Relaxed crystal structures

Ba3Lu2O7 (I4/mmm), relaxed in r2SCAN:
{"group": "I4/mmm", "cell": {"a": 4.283, "c": 21.842}, "sites": [["Ba", "2a", 0, 0, 0], ["Ba", "4e", 0, 0, 0.1843], ["Lu", "4e", 0, 0, 0.4019], ["O", "2b", 0, 0, 0.5], ["O", "4e", 0, 0, 0.3031], ["O", "8g", 0, 0.5, 0.0976]]}
